Relaxed structures: P63/mmc WB2(10-12) on P-6m2 WN(10-10)

1 cell of WB2(10-12) on 5 of WN(10-10), with [1-210] along [0001]; the film is strained by −3.9% and −4.3% in the plane and +3.0% along its normal. The learned potential PET-MAD placed the film on the substrate, for up to three pairs of terminations. DFT then relaxed up to 6 Å on each side of the interface, with the rest of the substrate held and the rest of the film rigid, and the same atoms of each slab alone.

The interface (40 B, 25 N and 45 W atoms), relaxed in r2SCAN+rVV10:
110
Lattice="0 2.8878 0 -14.2244 0 0 0 0 38.4" pbc="T T F"
W -11.379 2.885 7.204
W -8.534 2.885 7.204
W -5.689 2.885 7.204
W -2.845 2.885 7.204
W 0 2.885 7.204
N -12.801 1.442 7.915
N -9.956 1.442 7.915
N -7.111 1.442 7.915
N -4.266 1.442 7.915
N -1.422 1.442 7.915
W -12.804 2.886 9.569
W -9.959 2.886 9.569
W -7.114 2.886 9.569
W -4.269 2.886 9.569
W -1.424 2.886 9.569
N -11.38 1.445 10.414
N -8.535 1.445 10.414
N -5.69 1.445 10.414
N -2.845 1.445 10.414
N 0 1.445 10.414
W -11.379 0 12.048
W -8.535 0 12.048
W -5.69 0 12.048
W -2.845 0 12.048
W 0 0 12.048
N -12.802 1.444 12.869
N -9.957 1.444 12.869
N -7.112 1.444 12.869
N -4.267 1.444 12.869
N -1.422 1.444 12.869
W -9.983 0.001 14.542
W -4.228 0.001 14.47
W -7.138 2.887 14.491
W -1.413 2.885 14.545
W -12.787 0.006 14.557
N -5.655 1.443 15.183
N -14.212 1.445 15.343
N -8.551 1.443 15.309
N -2.833 1.442 15.303
N -11.402 1.449 15.381
W -5.646 2.886 16.82
W -2.837 2.887 16.942
W -8.55 2.886 16.992
W -0.065 2.886 17.031
W -11.329 2.885 17.186
N -7.002 1.442 17.459
N -9.919 1.442 17.631
N -4.329 1.442 17.697
N -1.491 1.443 17.657
N -12.919 1.441 17.796
W -5.921 1.441 19.261
B -7.682 2.885 19.44
B -11.555 2.885 19.732
W -13.315 1.441 19.921
B -7.942 1.441 20.212
B -0.784 2.885 20.17
B -3.903 1.441 20.265
B -4.749 2.885 20.546
W -9.58 2.885 20.648
B -11.299 1.441 20.712
B -1.089 1.441 20.919
W -2.713 2.885 21.411
W -6.733 2.885 21.692
B -8.42 1.441 21.941
B -12.451 1.441 22.161
W -14.152 2.885 22.453
B -4.736 2.885 22.505
B -1.593 1.442 22.75
B -8.722 2.885 22.759
W -10.453 1.441 23.011
B -5.62 1.441 23.07
B -12.151 2.885 23.283
B -1.893 2.886 23.613
W -3.611 1.441 23.883
W -7.604 1.44 24.162
B -9.314 2.885 24.403
B -13.3 2.881 24.699
B -5.591 1.44 24.955
W -0.783 1.444 25.003
B -9.584 1.441 25.244
B -2.497 2.885 25.266
W -11.296 2.884 25.51
B -6.488 2.881 25.556
B -13.004 1.44 25.81
B -2.777 1.441 26.112
W -4.481 2.885 26.357
W -8.459 2.885 26.651
B -10.182 1.441 26.9
B -14.176 1.44 27.186
B -6.439 2.883 27.478
W -1.66 2.885 27.48
B -3.391 1.441 27.784
B -10.475 2.884 27.763
W -12.15 1.44 28.015
B -7.319 1.439 27.999
B -13.858 2.884 28.26
B -3.687 2.885 28.63
W -5.346 1.441 28.908
W -9.31 1.441 29.087
B -10.938 2.885 29.582
B -0.811 2.885 29.716
W -2.498 1.441 29.888
B -7.363 1.439 30.098
B -11.291 1.441 30.338
W -12.986 2.885 30.35
B -8.122 2.883 30.311
B -0.44 1.44 30.578
B -3.954 2.885 30.733
B -4.478 1.441 31.215
W -6.137 2.883 31.244

The strained slab of P63/mmc WB2(10-12) alone (40 B and 20 W atoms), relaxed in r2SCAN+rVV10:
60
Lattice="0 2.8878 0 -14.2244 0 0 0 0 25.6" pbc="T T F"
W -6.015 1.434 6.73
B -7.677 2.877 6.699
B -8.339 1.434 6.884
B -4.512 2.878 7.313
B -11.598 2.877 7.415
W -13.278 1.434 7.668
B -3.987 1.434 7.739
B -0.748 2.878 7.701
W -9.489 2.877 8.114
B -11.21 1.433 8.304
B -1.175 1.434 8.389
W -2.792 2.878 8.936
W -6.576 2.877 9.068
B -8.284 1.433 9.401
B -12.414 1.433 9.751
W -14.15 2.878 10.036
B -8.615 2.877 10.211
B -4.711 2.877 10.168
B -1.61 1.434 10.263
W -10.378 1.433 10.556
B -5.595 1.433 10.581
B -12.11 2.877 10.84
B -1.879 2.879 11.15
W -3.592 1.434 11.441
W -7.569 1.433 11.686
B -9.26 2.877 11.926
B -13.271 2.874 12.237
B -5.562 1.432 12.493
W -0.754 1.437 12.541
B -9.555 1.434 12.782
B -2.468 2.878 12.804
W -11.267 2.877 13.047
B -6.459 2.874 13.094
B -12.975 1.433 13.348
B -2.748 1.434 13.65
W -4.452 2.878 13.895
W -8.43 2.877 14.189
B -10.153 1.433 14.438
B -14.147 1.432 14.724
B -6.41 2.876 15.016
W -1.631 2.878 15.017
B -3.361 1.434 15.322
B -10.445 2.877 15.3
B -7.29 1.432 15.537
W -12.121 1.433 15.553
B -13.829 2.877 15.798
B -3.658 2.878 16.168
W -5.317 1.434 16.446
W -9.281 1.433 16.625
B -10.909 2.878 17.12
B -0.782 2.877 17.254
W -2.469 1.433 17.426
B -7.333 1.432 17.635
B -8.092 2.876 17.849
B -11.262 1.434 17.876
W -12.956 2.877 17.887
B -0.411 1.433 18.115
B -3.924 2.877 18.27
B -4.449 1.433 18.753
W -6.108 2.876 18.782
